Relaxed structures: Im-3m Na(100) on Pbam Ru5Si3(010)

5 cells of Na(100) on 4 of Ru5Si3(010), with [001] along [001]; the film is strained by +0.1% and −4.0% in the plane and +3.2% along its normal. The learned potential PET-MAD placed the film on the substrate, for up to three pairs of terminations. DFT then relaxed up to 6 Å on each side of the interface, with the rest of the substrate held and the rest of the film rigid, and the same atoms of each slab alone.

The interface (Na30Ru60Si36), relaxed in r2SCAN+rVV10:
126
Lattice="4.0162 0 0 0 20.9263 0 0 0 40.32" pbc="T T F"
Si 0.001 5.194 7.417
Si 0.001 10.425 7.417
Si 0.001 15.657 7.417
Si 0.001 20.888 7.417
Ru 0.002 2.482 7.502
Ru 0.002 7.714 7.502
Ru 0.002 12.945 7.502
Ru 0.002 18.177 7.502
Ru 2.01 4.418 8.344
Ru 2.01 9.65 8.344
Ru 2.01 14.881 8.344
Ru 2.01 20.113 8.344
Si 2.01 2.003 8.758
Si 2.01 7.235 8.758
Si 2.01 12.467 8.758
Si 2.01 17.698 8.758
Ru 0 0.781 9.639
Ru 0 6.012 9.639
Ru 0 11.244 9.639
Ru 0 16.475 9.639
Ru 4.015 3.409 10.044
Ru 4.015 8.64 10.044
Ru 4.015 13.872 10.044
Ru 4.015 19.104 10.044
Si 2.009 4.576 10.83
Si 2.009 9.807 10.83
Si 2.009 15.039 10.83
Si 2.009 20.27 10.83
Ru 2.008 1.747 11.191
Ru 2.008 6.979 11.191
Ru 2.008 12.21 11.191
Ru 2.008 17.442 11.191
Si 0 2.618 12.263
Ru 4.015 5.219 12.252
Si 0 7.849 12.263
Ru 4.015 10.45 12.252
Si 0 13.081 12.263
Ru 4.015 15.682 12.252
Si 0 18.312 12.263
Ru 4.015 20.914 12.252
Ru 2.008 3.482 13.311
Ru 2.008 8.714 13.311
Ru 2.008 13.945 13.311
Ru 2.008 19.177 13.311
Si 2.008 0.68 13.576
Si 2.008 5.912 13.576
Si 2.008 11.143 13.576
Si 2.008 16.375 13.576
Ru 0 1.791 14.461
Ru 0 7.023 14.461
Ru 0 12.255 14.461
Ru 0 17.486 14.461
Ru 0 4.407 14.91
Ru 0 9.639 14.91
Ru 0 14.87 14.91
Ru 0 20.102 14.91
Si 2.008 3.249 15.729
Si 2.008 8.468 15.722
Si 2.008 13.711 15.728
Si 2.008 18.937 15.728
Ru 2.008 0.847 16.034
Ru 2.008 6.069 16.038
Ru 2.008 11.31 16.037
Ru 2.008 16.534 16.04
Si 0 0.018 17.128
Si 0 5.239 17.131
Si 0 10.47 17.125
Si 0 15.715 17.139
Ru 0 2.614 17.18
Ru 0 7.838 17.175
Ru 0.001 13.078 17.18
Ru 0 18.301 17.192
Ru 2.009 9.544 18.143
Ru 2.009 4.322 18.163
Ru 2.009 14.784 18.164
Ru 2.009 20.021 18.152
Si 2.009 1.802 18.3
Si 2.009 7.032 18.307
Si 2.009 12.258 18.306
Si 2.009 17.474 18.3
Ru 0.001 0.764 19.385
Ru 0.001 5.992 19.379
Ru 0.001 11.216 19.371
Ru 0.001 16.442 19.415
Ru 0 3.437 19.846
Ru 0.001 8.648 19.835
Ru 0.001 13.88 19.797
Ru 0.001 19.144 19.819
Si 2.009 10.203 20.427
Si 2.009 4.995 20.462
Si 2.009 15.434 20.491
Si 2.009 20.708 20.46
Ru 2.009 2.344 20.639
Ru 2.009 18.075 20.606
Ru 2.009 7.554 20.66
Ru 2.009 12.759 20.655
Na 0.002 1.064 22.419
Na 0.002 6.064 22.401
Na 0.002 10.774 22.402
Na 0.002 17.078 22.422
Na 0.005 14.029 22.739
Na 2.015 3.56 23.525
Na 2.012 19.559 23.456
Na 2.013 8.324 23.739
Na 2.015 12.117 24.797
Na 2.015 16.12 25.031
Na 0.02 1.512 26.212
Na 0.017 5.707 26.24
Na 0.011 9.744 26.536
Na 0.01 18.642 26.472
Na 0.011 14.056 26.869
Na 2.022 3.65 28.779
Na 2.022 7.835 28.779
Na 2.022 12.02 28.779
Na 2.022 16.206 28.779
Na 2.022 20.391 28.779
Na 0.005 1.546 30.924
Na 0.005 5.731 30.924
Na 0.005 9.916 30.924
Na 0.005 14.102 30.924
Na 0.005 18.287 30.924
Na 2.014 3.642 33.1
Na 2.014 7.827 33.1
Na 2.014 12.012 33.1
Na 2.014 16.198 33.1
Na 2.014 20.383 33.1

The strained slab of Im-3m Na(100) alone (Na30), relaxed in r2SCAN+rVV10:
30
Lattice="4.0162 0 0 0 20.9263 0 0 0 24" pbc="T T F"
Na 0.025 1.57 6.59
Na 0.039 5.749 6.612
Na 0.026 9.923 6.595
Na 0.035 14.115 6.582
Na 0.019 18.303 6.609
Na 2.04 3.646 8.828
Na 2.038 7.844 8.839
Na 2.043 12.032 8.817
Na 2.03 16.2 8.828
Na 2.029 20.394 8.828
Na 0.022 1.563 10.959
Na 0.033 5.74 10.957
Na 0.019 9.942 10.959
Na 0.036 14.11 10.963
Na 0.032 18.306 10.959
Na 2.039 3.656 13.097
Na 2.039 7.841 13.097
Na 2.039 12.027 13.097
Na 2.039 16.212 13.097
Na 2.039 20.397 13.097
Na 0.022 1.552 15.241
Na 0.022 5.737 15.241
Na 0.022 9.923 15.241
Na 0.022 14.108 15.241
Na 0.022 18.293 15.241
Na 2.031 3.648 17.418
Na 2.031 7.833 17.418
Na 2.031 12.018 17.418
Na 2.031 16.204 17.418
Na 2.031 20.389 17.418

The interface (Na30Ru60Si36), relaxed in r2SCAN+rVV10:
126
Lattice="4.0162 0 0 0 20.9263 0 0 0 38.4" pbc="T T F"
Ru 2.009 4.869 6.534
Ru 2.009 10.1 6.534
Ru 2.009 15.332 6.534
Ru 2.009 20.563 6.534
Si 2.007 2.356 6.619
Si 2.007 7.587 6.619
Si 2.007 12.819 6.619
Si 2.007 18.05 6.619
Ru 0.003 0.761 7.303
Ru 0.003 5.993 7.303
Ru 0.003 11.224 7.303
Ru 0.003 16.456 7.303
Ru 4.014 3.302 7.716
Ru 4.014 8.534 7.716
Ru 4.014 13.765 7.716
Ru 4.014 18.997 7.716
Si 2.009 4.409 8.801
Si 2.009 9.64 8.801
Si 2.009 14.872 8.801
Si 2.009 20.103 8.801
Ru 2.009 1.724 8.973
Ru 2.009 6.956 8.973
Ru 2.009 12.187 8.973
Ru 2.009 17.419 8.973
Ru 0 5.2 9.918
Ru 0 10.432 9.918
Ru 0 15.663 9.918
Ru 0 20.895 9.918
Si 0.001 2.628 9.999
Si 0.001 7.86 9.999
Si 0.001 13.092 9.999
Si 0.001 18.323 9.999
Ru 2.009 3.492 11.093
Ru 2.009 8.724 11.093
Ru 2.009 13.955 11.093
Ru 2.009 19.187 11.093
Si 2.008 0.68 11.319
Si 2.008 5.912 11.319
Si 2.008 11.143 11.319
Si 2.008 16.375 11.319
Ru 0 1.791 12.205
Ru 0 7.023 12.205
Ru 0 12.255 12.205
Ru 0 17.486 12.205
Ru 0 4.407 12.653
Ru 0 9.639 12.653
Ru 0 14.87 12.653
Ru 0 20.102 12.653
Si 2.008 3.296 13.539
Si 2.008 8.527 13.539
Si 2.008 13.759 13.539
Si 2.008 18.99 13.539
Ru 2.008 0.866 13.804
Ru 2.008 6.098 13.804
Ru 2.008 11.329 13.804
Ru 2.008 16.561 13.804
Si 0 0.003 14.843
Ru 0 2.622 14.842
Si 0 5.241 14.844
Ru 0 13.085 14.843
Si 0 15.705 14.846
Ru 0 18.318 14.847
Ru 0 7.858 14.854
Si 0 10.464 14.85
Ru 2.008 4.372 15.945
Ru 2.008 14.835 15.937
Ru 2.008 20.068 15.948
Ru 2.008 9.606 15.964
Si 2.008 1.976 16.297
Si 2.008 7.215 16.307
Si 2.008 12.44 16.267
Si 2.008 17.675 16.297
Ru 0 0.807 17.052
Ru 0 6.04 17.054
Ru 0.001 11.279 17.059
Ru 0.001 16.507 17.057
Ru 0 3.412 17.51
Ru 0 8.663 17.543
Ru 0.001 13.891 17.503
Ru 0 19.11 17.529
Si 2.008 4.561 18.379
Si 2.008 9.9 18.396
Si 2.009 15.083 18.366
Si 2.008 20.3 18.369
Ru 2.008 12.266 18.726
Ru 2.008 1.743 18.783
Ru 2.008 6.917 18.77
Ru 2.008 17.447 18.772
Ru 0 5.145 19.64
Ru 0.001 15.601 19.649
Ru 0 20.878 19.625
Si 0 2.537 19.715
Si 0 7.721 19.69
Ru 0 10.44 19.675
Si 0 13.042 19.724
Si 0 18.244 19.753
Na 2.009 8.759 21.439
Na 2.009 19.838 21.442
Na 2.008 3.849 21.461
Na 2.009 11.904 21.622
Na 2.009 16.562 21.585
Na 0.002 1.353 22.58
Na 0.002 6.253 22.602
Na 0.004 14.291 22.78
Na 0.003 10.142 23.77
Na 0.003 18.428 23.783
Na 2.018 3.803 25.194
Na 2.013 20.823 25.417
Na 2.013 7.763 25.457
Na 2.014 12.417 25.511
Na 2.014 16.148 25.471
Na 0.006 1.726 27.686
Na 0.006 5.911 27.686
Na 0.006 10.096 27.686
Na 0.006 14.282 27.686
Na 0.006 18.467 27.686
Na 2.005 3.807 29.83
Na 2.005 7.993 29.83
Na 2.005 12.178 29.83
Na 2.005 16.363 29.83
Na 2.005 20.548 29.83
Na 4.014 1.718 32.006
Na 4.014 5.903 32.006
Na 4.014 10.088 32.006
Na 4.014 14.274 32.006
Na 4.014 18.459 32.006

The interface (Na30Ru60Si36), relaxed in r2SCAN+rVV10:
126
Lattice="4.0162 0 0 0 20.9263 0 0 0 40.32" pbc="T T F"
Ru 4.013 0.756 7.449
Ru 4.013 5.988 7.449
Ru 4.013 11.219 7.449
Ru 4.013 16.451 7.449
Ru 4.014 3.445 7.647
Ru 4.014 8.677 7.647
Ru 4.014 13.909 7.647
Ru 4.014 19.14 7.647
Si 2.007 4.412 8.51
Si 2.007 9.644 8.51
Si 2.007 14.875 8.51
Si 2.007 20.107 8.51
Ru 2.007 1.643 8.587
Ru 2.007 6.874 8.587
Ru 2.007 12.106 8.587
Ru 2.007 17.337 8.587
Si 4.016 2.653 9.845
Si 4.016 7.884 9.845
Si 4.016 13.116 9.845
Si 4.016 18.347 9.845
Ru 0 0.028 9.893
Ru 0 5.26 9.893
Ru 0 10.491 9.893
Ru 0 15.723 9.893
Ru 2.008 3.442 10.85
Ru 2.008 8.674 10.85
Ru 2.008 13.905 10.85
Ru 2.008 19.137 10.85
Si 2.008 0.65 11.212
Si 2.008 5.881 11.212
Si 2.008 11.113 11.212
Si 2.008 16.344 11.212
Ru 4.015 1.802 12.052
Ru 4.015 7.034 12.052
Ru 4.015 12.266 12.052
Ru 4.015 17.497 12.052
Ru 0 4.407 12.511
Ru 0 9.639 12.511
Ru 0 14.87 12.511
Ru 0 20.102 12.511
Si 2.008 3.296 13.396
Si 2.008 8.527 13.396
Si 2.008 13.759 13.396
Si 2.008 18.99 13.396
Ru 2.008 0.866 13.661
Ru 2.008 6.098 13.661
Ru 2.008 11.329 13.661
Ru 2.008 16.561 13.661
Si 0 0 14.73
Ru 0 2.616 14.73
Si 0 5.232 14.73
Ru 0 7.847 14.73
Si 0 10.463 14.73
Ru 0 13.079 14.73
Si 0 15.695 14.73
Ru 0 18.311 14.73
Ru 2.008 4.358 15.806
Ru 2.008 9.585 15.803
Ru 2.008 14.82 15.804
Ru 2.008 20.053 15.801
Si 2.008 1.911 15.996
Si 2.008 7.138 15.988
Si 2.008 12.374 15.989
Si 2.008 17.606 16
Ru 0 6.073 16.95
Ru 0 11.3 16.949
Ru 0 0.841 16.958
Ru 0 16.532 16.958
Ru 0 3.454 17.402
Ru 0 8.68 17.409
Ru 0 13.915 17.417
Ru 0 19.153 17.401
Si 2.008 9.791 18.241
Si 2.008 15.036 18.244
Si 2.008 20.279 18.233
Si 2.008 4.567 18.25
Ru 2.008 1.795 18.494
Ru 2.008 7.02 18.481
Ru 2.008 12.235 18.473
Ru 2.008 17.475 18.495
Ru 0 10.523 19.55
Ru 0 0.074 19.581
Ru 0 5.301 19.552
Ru 0 15.768 19.581
Si 0 2.685 19.679
Si 0 7.882 19.71
Si 0 13.096 19.698
Si 0 18.367 19.659
Ru 2.008 8.792 20.641
Ru 2.008 13.99 20.62
Ru 2.008 19.264 20.635
Si 2.009 0.883 20.698
Ru 2.008 3.56 20.669
Si 2.009 6.173 20.699
Si 2.008 11.386 20.705
Si 2.008 16.589 20.728
Na 0.001 5.078 22.549
Na 0.001 9.967 22.52
Na 0.001 14.832 22.517
Na 0.001 1.877 22.567
Na 0.001 18.06 22.581
Na 2.011 7.61 23.606
Na 2.011 12.464 23.628
Na 2.01 20.395 23.717
Na 2.011 3.587 24.797
Na 2.011 16.281 24.898
Na 0.011 9.976 26.231
Na 0.005 6.024 26.439
Na 0.005 1.324 26.491
Na 0.004 13.852 26.459
Na 0.005 18.586 26.478
Na 2.014 3.671 28.697
Na 2.014 7.856 28.697
Na 2.014 12.041 28.697
Na 2.014 16.226 28.697
Na 2.014 20.412 28.697
Na 4.013 1.567 30.842
Na 4.013 5.752 30.842
Na 4.013 9.937 30.842
Na 4.013 14.123 30.842
Na 4.013 18.308 30.842
Na 2.006 3.663 33.018
Na 2.006 7.848 33.018
Na 2.006 12.033 33.018
Na 2.006 16.218 33.018
Na 2.006 20.404 33.018
